Relaxed structures from a DFT study of Ti substituting for Si at the Σ11 (113)[1-10] symmetric tilt grain boundary in fluorite CoSi2

They can include metastable forms and reference structures, such as a clean host or a free molecule. Learned potentials proposed many of the starting structures, and made any amorphous part.

A slab (Co60Si119Ti), relaxed in r2SCAN with the first 26 atoms held:
180
Lattice="9.3966 6.233 0 -5.638 6.233 0 0 0 36.9" pbc="T T F"
Si 1.898 6.158 16.86
Si 3.777 12.391 16.86
Si -1.894 6.297 16.988
Si 5.623 6.297 16.988
Co -0.006 2.196 17.152
Co 1.874 8.429 17.152
Si -3.769 4.502 17.34
Si 3.748 4.502 17.34
Si -0.004 4.662 17.339
Si 1.875 10.895 17.339
Co -3.834 6.801 18.39
Co 3.683 6.801 18.39
Co 0.057 6.857 18.439
Co 7.574 6.857 18.439
Si -1.757 2.994 18.504
Si 1.75 2.966 18.503
Si 0.123 9.226 18.504
Si 3.63 9.199 18.503
Si -3.775 4.689 19.567
Si 3.742 4.689 19.567
Si 0.009 4.753 19.599
Si 1.889 10.986 19.599
Si -1.894 6.41 19.857
Si 5.624 6.41 19.857
Si 0.006 0.122 19.954
Si 1.886 6.355 19.954
Si -0.488 3.67 6.544
Si 2.049 9.513 6.504
Co 7.63 5.565 6.822
Co -0.299 5.832 7.005
Si 0.22 8.071 7.112
Si 7.483 7.858 7.204
Si 1.888 1.707 7.28
Si 3.675 7.803 7.356
Si 5.744 6.169 7.911
Si -2.214 5.935 7.997
Si 1.755 6.246 7.967
Si 3.759 12.398 8.008
Co -1.794 8.163 8.188
Co 0.018 2.217 8.299
Ti 3.759 4.413 8.409
Co 5.622 8.391 8.362
Co 1.913 8.465 8.625
Si -3.816 4.373 8.796
Si -0.049 4.482 8.819
Si 1.901 10.699 8.78
Si -1.89 2.71 9.586
Si 1.948 2.705 9.555
Si -0.075 8.951 9.561
Si 3.808 8.97 9.666
Co 1.899 4.955 9.879
Co 5.58 4.983 9.878
Co -1.927 4.963 10.044
Co 3.767 11.278 9.986
Si 0 1.077 10.361
Si -1.881 7.242 10.358
Si 5.636 7.25 10.365
Si 1.886 7.205 10.45
Si 3.748 5.547 11.104
Si -0.005 5.56 11.144
Si 7.485 5.572 11.128
Si -3.78 5.577 11.211
Co 1.887 1.614 11.573
Co -0.024 7.82 11.59
Co 3.781 7.805 11.635
Co 7.514 7.817 11.589
Si 1.88 3.891 11.946
Si 5.624 3.877 11.94
Si -1.889 3.843 12.02
Si 3.763 10.099 11.987
Si 0.003 2.158 12.793
Si -1.887 8.396 12.806
Si 1.871 8.389 12.799
Si 5.646 8.389 12.825
Co 0.004 4.463 13.134
Co 1.867 10.694 13.12
Co -3.767 4.448 13.198
Co 3.755 4.458 13.151
Si -3.766 6.726 13.6
Si 0.002 6.716 13.611
Si 3.752 6.708 13.631
Si 7.52 6.714 13.606
Si 1.874 5.026 14.341
Si 5.638 5.022 14.343
Si 3.74 11.26 14.346
Si -1.875 5.03 14.356
Co -0.003 1.045 14.872
Co -1.879 7.27 14.873
Co 1.871 7.278 14.877
Co 5.641 7.259 14.883
Si 3.761 3.32 15.123
Si -0.008 3.351 15.067
Si 5.642 9.54 15.146
Si 1.865 9.586 15.063
Si 1.946 1.595 16.052
Si 3.826 7.827 16.057
Si 7.438 7.846 16.076
Si -0.084 7.852 16.074
Co -1.856 3.929 16.401
Co 1.847 3.878 16.382
Co 5.659 3.929 16.398
Co 3.724 10.112 16.382
Co 1.869 4.016 20.518
Co -1.876 4.078 20.499
Co 5.641 4.078 20.499
Co 3.748 10.249 20.518
Si 1.879 1.738 20.759
Si -0.006 7.999 20.758
Si 3.758 7.971 20.759
Si 7.511 7.999 20.758
Si -0.013 3.453 21.746
Si 3.764 3.459 21.745
Si 1.866 9.686 21.746
Si 5.643 9.692 21.744
Co -0.004 1.18 21.95
Co -1.882 7.415 21.93
Co 1.876 7.413 21.95
Co 5.636 7.415 21.93
Si -1.888 5.171 22.521
Si 1.877 5.163 22.51
Si 5.63 5.171 22.52
Si 3.756 11.397 22.509
Si -3.757 6.849 23.203
Si 3.76 6.849 23.204
Si -0.007 6.862 23.221
Si 7.511 6.862 23.221
Co -3.765 4.594 23.724
Co -0.002 4.602 23.704
Co 3.752 4.594 23.724
Co 1.878 10.835 23.704
Si -0.01 2.302 24.013
Si -1.891 8.521 24.029
Si 1.869 8.535 24.013
Si 5.626 8.521 24.03
Si -1.875 4.028 24.89
Si 1.869 4.01 24.887
Si 5.643 4.028 24.89
Si 3.748 10.242 24.886
Co 1.844 1.705 25.225
Co 3.723 7.938 25.225
Co 0.011 7.976 25.239
Co 7.529 7.976 25.238
Si -3.77 5.705 25.711
Si 0.033 5.728 25.675
Si 3.747 5.705 25.711
Si 7.55 5.729 25.675
Si -1.886 7.408 26.418
Si 5.631 7.408 26.418
Si -0.024 1.167 26.505
Si 1.855 7.4 26.505
Co 1.842 5.126 26.945
Co -1.815 5.177 26.905
Co 5.702 5.177 26.905
Co 3.721 11.359 26.945
Si 1.807 2.824 27.176
Si -1.876 2.875 27.232
Si 0.004 9.108 27.232
Si 3.686 9.057 27.176
Si -3.681 4.615 28.015
Si 3.836 4.615 28.015
Si -0.067 4.55 28.166
Si 1.812 10.783 28.166
Co -1.945 8.6 28.337
Co 5.573 8.6 28.336
Co -0.043 2.297 28.575
Co 1.836 8.53 28.575
Si 0.014 0.06 28.932
Si -1.862 6.333 28.939
Si 1.893 6.293 28.932
Si 5.655 6.333 28.939
Co 1.912 3.97 29.23
Co 3.791 10.202 29.23
Si -0.125 8.047 29.568
Si 7.393 8.046 29.568
Si 1.913 1.697 29.656
Si 3.792 7.93 29.656
Co -3.76 5.689 29.97
Co 3.758 5.689 29.97
Si 3.921 3.503 30.417
Si 5.8 9.736 30.416
